Relaxed structures: amorphous Si73N27 at 2.700 g/cm³

A learned potential made each cell by melting and quenching, and DFT then relaxed it at 0 K.

A cell of the glass, at a fixed density (N26Si71), relaxed in r2SCAN+rVV10:
97
Lattice="11.3194 0 0 0 11.3194 0 0 0 11.3194" pbc="T T T"
Si 2.506 0.946 0.144
Si 6.592 8.347 0.073
Si 10.768 9.52 0.121
Si 10.919 2.218 0.189
Si 4.004 7.087 0.398
Si 1.512 3.604 0.5
Si 5.714 4.33 0.568
Si 8.07 4.678 0.567
N 4.921 8.554 0.612
Si 8.216 6.953 0.828
Si 0.474 0.144 0.878
Si 1.03 6.545 1.017
Si 7.587 10.23 0.979
N 8.061 1.651 1.121
N 2.693 2.457 1.075
Si 4.614 10.203 1.081
N 4.807 5.734 1.174
N 2.53 7.428 1.267
N 6.082 11.132 1.269
N 5.492 2.882 1.568
Si 9.202 2.919 1.634
N 1.231 4.887 1.584
Si 6.501 1.445 1.805
Si 9.873 8.226 1.814
Si 3.904 2.806 2.243
N 11.176 7.093 2.156
N 3.522 9.984 2.425
Si 2.879 8.368 2.694
Si 4.601 5.755 2.916
Si 0.663 0.482 3.108
N 3.994 1.343 3.149
N 3.528 4.3 3.106
Si 1.784 4.513 3.179
Si 8.645 9.721 3.202
Si 2.902 0.043 3.251
N 6.725 1.25 3.531
N 4.072 7.37 3.455
Si 0.472 7.211 3.736
N 1.521 8.6 3.73
Si 9.592 2.608 3.889
Si 6.677 5.892 4.007
Si 8.227 0.577 4.12
Si 0.617 2.594 4.054
N 1.432 5.855 4.179
Si 5.223 1.131 4.37
Si 7.142 8.218 4.385
Si 0.792 9.999 4.525
Si 8.456 4.498 4.598
N 10.467 7.45 4.748
Si 4.816 8.266 4.815
Si 10.042 9.119 5.05
Si 4.502 10.49 5.51
Si 9.643 6.207 5.659
Si 4.978 2.883 5.833
Si 1.986 5.75 5.839
Si 2.236 10.974 6.063
Si 1.432 1.946 6.163
Si 7.163 3.598 6.279
Si 5.914 6.069 6.309
Si 8.029 11.034 6.351
Si 2.981 3.792 6.521
Si 7.832 7.402 6.472
Si 3.815 7.086 6.591
Si 8.381 1.818 7.113
Si 0.049 5.934 7.143
Si 10.66 2.118 7.327
Si 9.853 9.708 7.256
Si 5.951 11.043 7.357
Si 4.862 1.692 7.809
Si 6.931 4.994 8.11
Si 0.236 8.062 8.143
Si 1.814 9.804 8.112
N 3.051 4.255 8.213
Si 10.821 4.121 8.485
Si 8.342 8.444 8.489
Si 10.668 0.146 8.608
N 3.577 0.827 8.621
Si 4.069 7.847 8.783
N 1.032 11.167 8.931
Si 1.607 3.563 8.997
N 3.212 9.364 9.033
N 5.74 10.427 8.998
Si 5.807 3.268 9.135
Si 6.211 8.734 9.159
Si 2.017 1.277 9.251
Si 7.917 2.455 9.281
Si 4.129 10.769 9.524
Si 8.828 4.695 9.582
Si 3.562 4.922 9.762
N 3.778 6.634 10.034
Si 9.283 6.96 10.031
Si 9.031 10.367 10.157
N 4.904 4.035 10.394
N 2.083 4.383 10.449
Si 0.19 7.57 10.388
Si 8.815 1.225 10.907
N 3.803 11.13 11.194

A cell of the glass, at a fixed density (N28Si75), relaxed in r2SCAN+rVV10:
103
Lattice="11.5396 0 0 0 11.5396 0 0 0 11.5396" pbc="T T T"
Si 7.114 7.317 0.017
N 4.643 1.596 0.085
Si 9.737 2.743 0.051
Si 1.199 8.861 0.259
Si 8.651 9.047 0.59
N 7.161 0.825 0.722
Si 8.71 4.71 0.768
Si 5.018 4.451 1.052
Si 1.082 4.746 1.298
Si 5.653 1.449 1.425
Si 8.06 11.177 1.719
Si 6.839 5.777 1.827
Si 10.402 11.32 1.763
Si 10.526 5.626 1.897
Si 3.711 10.791 1.949
Si 0.869 2.471 2.03
Si 10.14 2.033 2.205
N 5.498 2.972 2.183
Si 9.99 7.911 2.216
Si 4.775 8.725 2.179
Si 3.102 5.173 2.295
N 5.049 0.237 2.456
Si 0.788 8.439 2.497
Si 2.971 7.409 2.941
N 7.538 11.365 3.38
Si 0.146 10.447 3.475
Si 2.266 11.299 3.778
Si 5.908 0.058 3.9
Si 5.766 3.052 3.866
Si 1.85 2.01 4.12
Si 8.748 2.588 4.093
N 7.374 3.673 4.107
Si 11.055 5.322 4.109
Si 8.673 8.49 4.129
Si 6.185 8.81 4.205
Si 7.488 5.388 4.345
Si 2.984 4.068 4.362
N 5.799 1.554 4.704
Si 8.446 0.4 4.872
N 4.643 3.934 4.858
N 5.632 10.305 5.012
Si 10.066 10.172 5.126
Si 9.431 6.553 5.161
Si 1.452 5.645 5.295
Si 2.687 7.638 5.255
Si 10.304 3.56 5.361
Si 0.123 1.725 5.696
N 6.404 5.716 5.683
Si 2.605 9.991 5.737
Si 5.915 7.334 5.988
Si 5.365 4.476 6.334
N 7.483 0.481 6.437
Si 6.101 1.55 6.41
Si 10.842 7.912 6.542
Si 4.751 10.533 6.546
Si 10.881 11.308 6.95
N 4.785 0.68 7.118
N 6.233 3.156 7.099
Si 3.907 6.944 7.15
Si 9.819 4.411 7.447
Si 0.655 5.008 7.425
N 4.175 5.165 7.418
Si 1.066 2.138 7.719
Si 1.534 10.707 7.689
N 1.783 3.699 7.832
Si 6.599 8.446 7.847
N 8.017 9.465 7.763
Si 7.991 11.183 7.892
N 5.404 9.731 7.978
N 9.614 0.24 8.079
N 2.14 0.822 8.078
Si 9.338 8.443 8.187
N 8.842 3.151 8.271
Si 0.657 7.126 8.34
Si 3.783 1.106 8.471
Si 3.256 4.173 8.536
Si 8.639 6.126 8.511
Si 2.562 8.478 8.539
Si 7.17 3.556 8.562
N 7.06 5.301 8.734
Si 9.714 1.773 8.871
N 11.335 2.249 8.884
N 4.005 2.728 9.129
N 7.044 11.532 9.362
Si 6.081 6.592 9.457
Si 5.56 10.579 9.515
N 4.087 11.465 9.711
N 2.894 5.127 9.933
N 6.633 2.689 10.001
Si 10.113 9.317 10.265
Si 0.224 3.041 10.383
N 9.112 1.546 10.471
Si 7.438 1.219 10.564
Si 5 2.913 10.587
Si 1.268 5.107 10.552
Si 11.463 7.213 10.584
Si 9.282 6.303 10.728
Si 3.267 8.27 10.744
Si 4.12 6.095 10.774
Si 3.487 0.381 11.302
Si 0.021 10.884 11.315
Si 5.412 9.013 11.391
Si 1.354 1.32 11.513

A cell of the glass, at a fixed density (N26Si71), relaxed in r2SCAN+rVV10:
97
Lattice="11.3194 0 0 0 11.3194 0 0 0 11.3194" pbc="T T T"
Si 10.013 10.473 0.046
Si 5.913 4.671 0.084
Si 0.072 1.036 0.298
Si 4.787 10.969 0.294
N 9.658 3.999 0.391
Si 7.973 3.51 0.533
Si 6.266 7.625 0.569
N 4.945 3.362 0.721
N 5.344 6.153 0.764
N 1.575 0.426 1
N 1.067 3.879 1.018
Si 3.148 1.118 1.06
N 1.909 8.998 1.059
Si 10.854 3.095 1.34
Si 2.26 7.338 1.278
Si 9.197 7.885 1.457
N 7.565 7.364 1.719
Si 5.277 9.348 1.849
Si 7.509 0.975 1.972
N 7.843 2.712 2.095
Si 4.173 6.286 2.053
N 1.007 6.459 2.07
Si 1.668 10.357 2.056
Si 1.615 4.845 2.347
Si 9.114 10.43 2.264
Si 4.3 3.386 2.354
N 3.323 4.812 2.358
N 3.375 1.953 2.621
Si 10.806 6.945 2.845
Si 6.887 6.735 3.212
N 7.701 5.237 3.267
Si 7.176 9.505 3.314
Si 11.142 10.52 3.404
Si 7.204 3.591 3.458
N 5.16 6.575 3.453
Si 3.559 9.753 3.465
N 5.475 3.529 3.604
Si 10.778 3.542 3.765
N 0.999 4.428 3.91
Si 9.345 5.378 3.905
Si 6.691 0.305 4.04
Si 2.993 1.378 4.265
N 7.249 8.04 4.313
Si 11.269 8.525 4.435
N 2.637 6.669 4.891
Si 2.194 8.368 4.924
Si 0.987 0.455 4.982
Si 4.371 6.535 5.002
Si 4.62 11.198 5.032
Si 1.389 5.469 5.297
Si 8.446 0.993 5.402
Si 5.235 3.605 5.373
Si 10.619 1.939 5.525
Si 7.568 3.193 5.763
Si 6.66 7.995 5.95
N 4.751 5.178 5.955
N 4.921 7.82 6.042
Si 8.666 5.414 6.16
Si 3.38 2.489 6.277
Si 10.076 8.516 6.375
N 2.458 8.978 6.555
Si 8.459 10.242 6.578
Si 10.8 6.269 6.658
N 7.474 6.637 6.674
N 6.887 9.516 6.706
Si 1.676 10.53 6.903
Si 1.921 4.142 7.146
Si 5.523 10.478 7.193
Si 3.818 8.226 7.359
Si 4.002 5.209 7.56
Si 10.319 2.311 7.899
Si 11.009 9.958 7.919
N 3.487 6.759 8.232
N 4.528 9.503 8.289
Si 9.279 0.172 8.354
Si 8.927 4.21 8.379
Si 7.3 6.253 8.367
Si 6.13 0.892 8.543
Si 4.125 1.921 8.518
Si 0.428 5.402 8.632
Si 2.352 0.508 8.725
Si 7.199 2.84 9.013
Si 5.702 4.628 9.063
Si 0.719 2.021 9.547
Si 2.367 6.132 9.523
Si 3.663 10.158 9.702
Si 7.46 8.122 9.849
Si 11.135 8.954 9.987
Si 8.105 10.455 10.092
Si 9.993 5.006 10.293
Si 9.58 7.307 10.56
Si 2.015 8.826 10.639
N 7.544 2.311 10.67
Si 1.823 3.904 10.69
Si 3.783 2.739 10.831
N 2.428 7.147 10.867
Si 6.758 0.748 11.031

A cell of the glass, at a fixed density (N28Si75), relaxed in r2SCAN+rVV10:
103
Lattice="11.5396 0 0 0 11.5396 0 0 0 11.5396" pbc="T T T"
Si 7.801 1.535 0.104
Si 10.446 4.72 0.115
Si 4.344 5.62 0.23
Si 1.044 10.283 0.292
Si 7.599 10.7 0.288
Si 1.067 3.983 0.447
N 5.96 10.233 0.394
Si 10.482 11.359 0.685
Si 4.837 11.467 0.892
Si 1.509 1.79 1.041
Si 9.971 6.779 1.129
Si 9.367 2.795 1.289
Si 3.648 7.44 1.447
Si 7.513 4.434 1.488
Si 6.038 1.733 1.75
Si 5.254 4.391 1.888
Si 8.974 10.179 2.05
N 4.696 2.786 2.085
Si 7.85 6.653 2.125
Si 0.244 7.927 2.175
Si 5.827 7.787 2.378
Si 11.251 1.453 2.461
Si 1.757 9.909 2.521
Si 3.142 2.253 2.646
Si 1.23 4.672 2.633
Si 3.77 10.952 2.882
Si 2.022 6.785 2.983
Si 7.867 2.304 3.174
N 2.359 3.552 3.442
Si 6.212 5.758 3.548
Si 10.325 9.045 3.565
Si 8.74 0.222 3.686
Si 5.572 9.677 3.729
N 3.461 0.934 3.75
Si 0.153 10.962 3.79
N 11.005 2.453 3.961
Si 11.156 4.139 4.288
Si 10.365 1.239 5.026
N 9.572 4.528 4.979
Si 7.012 10.994 4.973
Si 2.468 4.014 5.091
Si 2.945 6.986 5.092
N 3.572 5.325 5.313
N 0.161 0.233 5.378
Si 8.487 3.184 5.365
Si 3.637 1.13 5.472
N 0.881 4.651 5.465
Si 4.586 8.596 5.468
Si 5.289 5.214 5.599
Si 9.742 8.159 5.647
N 2.96 2.641 5.999
N 10.753 6.806 6.032
N 8.326 7.125 5.987
Si 5.862 1.145 6.145
Si 9.382 5.761 6.157
N 9.414 1.952 6.288
N 2.843 11.406 6.333
N 1.838 7.27 6.405
Si 6.437 3.41 6.463
Si 0.64 6.048 6.497
N 9.573 9.528 6.707
Si 1.172 11.519 6.734
Si 7.855 9.998 6.92
Si 5.442 7.066 6.953
Si 3.684 10.018 7.016
N 0.731 9.926 7.27
Si 7.535 7.772 7.412
Si 1.892 8.661 7.483
Si 2.793 2.879 7.74
N 9.322 4.948 7.666
Si 10.696 10.033 7.874
Si 9.673 1.682 8.013
Si 6.747 0.162 8.11
N 0.584 5.388 8.12
N 11.047 2.682 8.45
N 10.096 0.045 8.47
Si 0.963 1.656 8.472
Si 2.263 4.952 8.514
Si 10.758 4.392 8.552
Si 4.006 6.503 8.63
Si 6.406 3.625 8.841
N 8.476 7.347 8.858
Si 4.923 10.558 8.907
Si 8.626 5.63 9.109
Si 7.767 1.863 9.328
N 10.65 9.389 9.449
Si 4.321 2.753 9.511
N 7.003 5.146 9.526
Si 2.261 7.741 9.545
N 9.91 4.873 10.018
Si 9.764 10.795 10.028
Si 5.804 6.281 10.145
Si 3.949 0.612 10.342
Si 8.177 8.277 10.293
N 8.196 10.034 10.315
Si 1.639 0.641 10.54
Si 2.883 4.288 10.613
N 6.487 7.852 10.553
Si 5.327 9.171 10.716
Si 11.069 8.431 10.786
Si 1.036 6.789 11.29
Si 3.042 8.927 11.339
N 9.487 7.871 11.379

A cell of the glass, at a fixed density (N26Si71), relaxed in r2SCAN+rVV10:
97
Lattice="11.3194 0 0 0 11.3194 0 0 0 11.3194" pbc="T T T"
Si 1.957 3.435 0.066
N 0.712 8.51 0.083
Si 5.81 11.134 0.335
Si 0.72 0.634 0.549
Si 4.355 4.025 0.485
Si 4.95 6.362 0.626
Si 8.059 5.297 0.947
N 1.704 1.994 1.053
Si 0.827 5.298 1.055
Si 7.938 11.062 1.232
Si 10.104 4.207 1.293
Si 9.052 8.289 1.562
Si 0.702 9.04 1.732
N 8.227 6.784 1.855
N 0.5 10.804 1.866
Si 4.129 11.06 1.909
N 8.093 9.611 2.191
Si 2.926 1.754 2.285
Si 6.827 3.876 2.498
N 10.585 8.33 2.481
Si 3.16 8.995 2.593
Si 7.703 1.63 2.706
Si 4.998 7.412 2.736
Si 4.463 3.545 2.769
Si 1.488 5.826 3.247
Si 5.75 0.561 3.398
Si 10.252 3.424 3.481
Si 7.73 6.58 3.485
Si 3.753 5.627 3.619
Si 0.235 11.225 3.592
N 6.506 7.826 3.667
Si 7.411 9.341 3.749
N 7.016 5.054 3.82
Si 9.628 1.282 4.125
Si 1.115 3.702 4.092
Si 10.181 8.126 4.205
N 6.517 10.635 4.342
Si 1.994 1.297 4.38
N 9.25 6.618 4.369
N 8.828 9.135 4.728
Si 2.829 8.779 4.876
Si 4.281 1.269 5.031
Si 9.632 5.077 5.078
Si 0.604 9.441 5.199
Si 6.665 4.812 5.515
Si 3.506 6.685 5.668
Si 4.925 3.266 5.991
Si 6.339 10.866 6.028
Si 1.031 2.595 6.117
N 8.268 4.597 6.119
N 4.675 0.03 6.207
Si 10.078 1.894 6.395
Si 8.585 9.028 6.436
N 6.917 9.377 6.628
Si 3.627 10.048 6.634
Si 5.528 6.398 6.773
N 7.218 0.77 6.87
Si 11.069 5.623 6.861
Si 2.809 3.766 7.083
Si 1.971 5.932 7.174
Si 1.421 10.477 7.343
Si 8.846 3.618 7.412
N 9.408 10.221 7.394
Si 6.248 2.075 7.554
Si 9.688 7.32 7.577
Si 8.753 0.464 7.681
Si 6.027 8.431 7.72
N 4.535 9.282 7.893
N 7.477 3.079 8.338
Si 10.444 9.302 8.461
N 0.854 9.328 8.572
Si 10.53 4.31 8.905
Si 5.08 5.745 8.956
Si 1.959 0.708 9.119
Si 1.335 3.005 9.138
N 3.695 0.35 9.212
Si 4.755 1.735 9.285
Si 3.65 3.847 9.337
N 8.465 0.748 9.379
Si 4.262 10.04 9.413
Si 1.96 5.926 9.493
Si 9.486 6.47 9.73
Si 7.869 2.343 9.879
Si 6.753 8.616 9.948
N 9.941 9.814 10.05
Si 3.63 7.279 10.244
N 3.158 8.98 10.195
Si 1.499 9.458 10.199
N 5.728 10.012 10.309
Si 6.779 6.22 10.513
N 1.44 11.134 10.55
Si 8.91 8.548 10.636
Si 9.371 11.315 10.652
Si 9.976 2.826 10.817
Si 0.305 6.903 10.781
N 10.552 1.195 11.151
Si 5.938 2.188 11.252

A cell of the glass, at a fixed density (N28Si75), relaxed in r2SCAN+rVV10:
103
Lattice="11.5396 0 0 0 11.5396 0 0 0 11.5396" pbc="T T T"
Si 3.642 1.13 0.166
N 3.841 6.362 0.159
Si 7.114 9.086 0.152
Si 0.572 10.201 0.249
Si 0.293 0.997 0.381
Si 9.572 1.355 0.586
N 5.88 7.987 0.748
Si 4.989 5.183 0.833
Si 9.134 3.587 0.937
Si 2.709 9.56 0.85
Si 1.635 4.054 0.98
Si 2.367 6.707 0.994
Si 5.097 2.758 1.092
Si 10.132 6.699 1.129
N 2.555 8.157 1.926
N 2.155 5.36 2.007
Si 3.669 11.259 1.996
Si 7.551 10.133 2.139
Si 1.059 2.225 2.271
Si 5.954 7.493 2.436
Si 11.257 9.969 2.445
Si 9.392 11.45 2.366
N 5.387 5.842 2.468
Si 9.328 5.023 2.692
Si 10.357 7.907 3.007
Si 5.431 10.274 3.239
Si 6.043 2.288 3.286
N 4.935 8.568 3.342
Si 11.239 3.866 3.388
Si 8.075 8.235 3.42
Si 3.244 8.268 3.531
Si 2.399 0.844 3.579
Si 2.34 5.35 3.705
Si 8.092 1.084 3.848
Si 5.204 5.004 4.01
N 3.596 4.233 4.085
N 6.388 3.775 4.181
Si 1.211 10.476 4.219
N 0.733 5.042 4.263
N 2.968 6.806 4.402
N 2.61 9.457 4.643
Si 4.378 1.405 4.732
Si 9.629 2.688 4.714
Si 11.327 6.512 4.664
Si 7.741 3.881 5.247
N 5.384 6.026 5.422
Si 8.765 9.465 5.374
Si 3.215 3.225 5.499
Si 5.262 10.996 5.506
N 8.035 5.516 5.782
Si 11.074 9.889 5.811
Si 7.564 11.391 5.774
Si 3.83 6.643 5.952
Si 9.748 5.666 6.069
Si 1.192 2.209 6.236
Si 3.419 9.661 6.229
Si 0.515 7.823 6.502
Si 10.876 3.62 6.578
Si 6.655 6.143 6.594
Si 8.677 1.65 6.779
N 7.546 2.987 6.774
N 4.054 8.124 6.86
Si 0.234 0.175 7.086
Si 3.157 4.781 7.218
N 6.758 7.75 7.21
Si 8.337 8.454 7.408
Si 10.055 6.947 7.915
Si 2.479 1.569 8.141
N 6.411 5.239 8.079
Si 5.34 8.27 8.059
Si 2.261 10.74 8.083
Si 6.924 3.597 8.235
Si 10.272 1.367 8.47
Si 4.067 3.221 8.722
Si 1.436 5.04 8.746
N 8.265 9.549 8.71
N 5.405 9.88 8.71
N 5.664 2.565 8.815
Si 11.067 3.576 8.94
Si 0.572 7.252 8.98
N 8.061 3.753 9.54
Si 9.272 5.086 9.523
N 5.372 7.341 9.548
Si 0.438 9.599 9.459
Si 6.902 10.186 9.561
N 7.288 0.331 9.688
Si 6.516 6.056 9.652
Si 4.039 10.418 9.692
Si 9.664 9.639 9.829
N 8.211 6.464 9.936
Si 5.991 1.379 10.065
Si 8.984 0.371 10.164
N 4.634 0.368 10.428
Si 1.769 1.855 10.39
Si 2.67 4.006 10.472
N 3.681 9.172 10.936
Si 8.845 7.714 11.031
Si 7.305 3.757 11.119
N 6.192 5.112 11.09
Si 4.663 7.744 11.082
Si 10.963 4.454 11.28
Si 0.387 6.667 11.257
N 6.344 2.362 11.438
